Relaxed crystal structures

Ta2Sn (I4/mmm), relaxed in r2SCAN:
{"group": "I4/mmm", "cell": {"a": 3.544, "c": 9.063}, "sites": [["Ta", "4e", 0, 0, 0.3267], ["Sn", "2a", 0, 0, 0]]}

Ta4Sn (C2/m), relaxed in r2SCAN:
{"group": "C2/m", "cell": {"a": 13.611, "b": 4.742, "c": 2.933, "beta": 98.52}, "sites": [["Ta", "4i", 0.2052, 0, 0.8054], ["Ta", "4i", 0.3962, 0, 0.598], ["Sn", "2a", 0, 0, 0]]}

Ta5Sn (Cmmm), relaxed in r2SCAN:
{"group": "Cmmm", "cell": {"a": 4.613, "b": 13.719, "c": 3.498}, "sites": [["Ta", "2a", 0, 0, 0], ["Ta", "4i", 0, 0.3263, 0], ["Ta", "4j", 0, 0.1621, 0.5], ["Sn", "2c", 0.5, 0, 0.5]]}

Ta13Sn3 (Amm2), relaxed in r2SCAN:
{"group": "Amm2", "cell": {"a": 6.906, "b": 9.202, "c": 9.404}, "sites": [["Ta", "2a", 0, 0, 0], ["Ta", "2a", 0, 0, 0.4897], ["Ta", "2b", 0.5, 0, 0.4943], ["Ta", "4c", 0.2445, 0, 0.2521], ["Ta", "4d", 0, 0.2449, 0.2518], ["Ta", "4e", 0.5, 0.2462, 0.2525], ["Ta", "8f", 0.2473, 0.2485, 0.4973], ["Sn", "2b", 0.5, 0, 0.0151], ["Sn", "4c", 0.2453, 0, 0.7382]]}

Ta8Sn (Immm), relaxed in r2SCAN:
{"group": "Immm", "cell": {"a": 10.134, "b": 9.556, "c": 3.427}, "sites": [["Ta", "8n", 0.3279, 0.3314, 0], ["Ta", "4e", 0.3403, 0, 0], ["Ta", "4g", 0, 0.3284, 0], ["Sn", "2a", 0, 0, 0]]}

TaO2 (I41/a), relaxed in r2SCAN:
{"group": "I4_1/a", "origin": 2, "cell": {"a": 9.696, "c": 5.95}, "sites": [["Ta", "16f", 0.0107, 0.0064, 0.2749], ["O", "16f", 0.102, 0.4018, 0.0077], ["O", "16f", 0.1099, 0.3844, 0.4852]]}
